Relaxed point defects in SiAl2BeN4 (Pna21)

Each is one defect in a periodic cell, named by the atoms that it adds and removes. Nearby atoms may have rearranged, and its site needn't be the most stable one. Unless it was free, the lattice is the bulk crystal's, which may come from another functional.

One interstitial Co atom (Al32Be16CoN64Si16, charge +2, atomic moments summing to 1 μB), loosely relaxed in r2SCAN:
129
Lattice="0 -5.9826 -9.6492 0 5.9826 -9.6492 10.366 -5.9826 0" pbc="T T T"
N 1.666 -0.049 -17.555
N 9.439 -4.561 -17.526
N 6.889 -2.928 -17.545
N 4.337 -1.553 -17.367
Si 8.648 -5.979 -16.882
Al 6.026 -4.452 -16.924
Si 3.461 -3.003 -16.898
Be 0.877 -1.454 -16.882
N 8.668 -5.917 -15.134
N 3.492 -3.04 -15.098
N 8.712 -3.012 -15.065
N 6.138 -1.555 -15.099
N 0.917 -1.419 -15.101
N 3.338 0.148 -15.071
N 6.108 -4.358 -15
N 0.821 1.438 -15.009
Al 4.28 -1.314 -14.692
Si 7.117 -2.953 -14.561
Al 9.516 -7.452 -14.491
Al 6.938 -5.987 -14.472
Be 3.985 -4.624 -14.46
Be 9.509 -4.53 -14.476
Al 1.696 -2.98 -14.473
Si 1.679 0.023 -14.48
Co 5.129 -3.09 -13.812
N 6.871 -2.961 -12.765
N 9.435 -4.553 -12.692
N 4.331 -1.632 -12.678
N 1.697 -0.059 -12.737
N 4.254 1.549 -12.693
N 9.518 -7.408 -12.597
N 6.963 -6.041 -12.589
N 4.209 -4.468 -12.643
N 1.745 -2.964 -12.59
N 9.504 -1.435 -12.602
N 6.956 -0.043 -12.591
N 1.78 3.024 -12.596
Al 8.615 -8.969 -12.074
Si 8.65 -5.984 -12.054
Al 0.805 -4.526 -12.07
Al 8.637 -2.997 -12.055
Be 0.869 -1.457 -12.056
Al 3.437 -0.014 -12.097
Al 0.836 1.472 -12.075
Be 6.067 -7.529 -12.045
Al 3.399 -6.049 -12.035
Al 6.036 -4.542 -12.008
Si 3.375 -3.013 -12.009
Be 6.126 -1.485 -12.027
N 6.098 -7.541 -10.259
N 8.662 -5.924 -10.313
N 3.47 -3.038 -10.299
N 6.101 -1.564 -10.282
N 0.921 -1.43 -10.285
N 8.659 0.047 -10.307
N 3.484 2.934 -10.298
N 0.913 4.544 -10.272
N 8.578 -9.01 -10.179
N 3.387 -5.953 -10.156
N 0.832 -4.558 -10.187
N 6.015 -4.42 -10.162
N 8.568 -3.032 -10.181
N 3.405 0.022 -10.206
N 0.84 1.425 -10.184
N 6.018 1.566 -10.174
Be 9.467 -10.51 -9.65
Al 9.529 -7.444 -9.681
Al 4.345 -1.52 -9.652
Al 9.52 -1.475 -9.657
Si 1.714 -0.005 -9.658
Al 6.921 0.008 -9.652
Be 4.293 1.524 -9.656
Al 1.736 2.982 -9.658
Si 6.9 -8.969 -9.65
Al 4.343 -7.509 -9.646
Si 1.689 -5.989 -9.645
Al 6.93 -5.984 -9.645
Be 4.281 -4.45 -9.632
Be 9.47 -4.522 -9.64
Al 1.717 -2.996 -9.649
Si 6.897 -2.987 -9.632
N 9.439 -4.543 -7.86
N 4.258 -4.4 -7.874
N 6.873 -2.928 -7.893
N 1.696 -0.048 -7.912
N 9.533 -7.388 -7.793
N 6.965 -6.016 -7.758
N 1.776 -2.95 -7.765
N 4.342 -1.56 -7.77
N 9.516 -1.428 -7.766
N 6.96 -0.031 -7.755
N 4.26 1.56 -7.844
N 1.787 3.032 -7.749
Al 8.663 -8.958 -7.321
Be 6.102 -7.5 -7.256
Al 3.404 -5.942 -7.32
Al 0.823 -4.503 -7.253
Al 6.015 -4.453 -7.253
Al 3.429 -0.017 -7.278
Al 0.831 1.468 -7.256
Si 8.653 -5.973 -7.239
Si 3.458 -2.982 -7.236
Al 8.616 -2.983 -7.244
Be 0.89 -1.457 -7.245
Be 6.07 -1.522 -7.224
N 8.674 -5.925 -5.489
N 3.478 -3.028 -5.491
N 0.926 -1.43 -5.46
N 6.011 -4.41 -5.358
N 8.571 -3.026 -5.351
N 6.098 -1.548 -5.44
N 3.353 -0.009 -5.376
N 0.841 1.429 -5.357
Al 9.564 -7.421 -4.841
Al 6.945 -5.941 -4.83
Be 9.46 -4.51 -4.817
Be 4.282 -4.405 -4.83
Al 1.737 -2.995 -4.841
Si 6.892 -2.982 -4.815
Al 4.344 -1.537 -4.828
Si 1.675 -0.017 -4.818
N 6.871 -2.943 -3.068
N 1.676 -0.062 -3.073
N 9.421 -4.56 -3.037
N 4.333 -1.579 -2.937
Si 8.641 -5.986 -2.4
Al 6.012 -4.46 -2.419
Si 3.456 -3.009 -2.401
Be 0.878 -1.481 -2.4
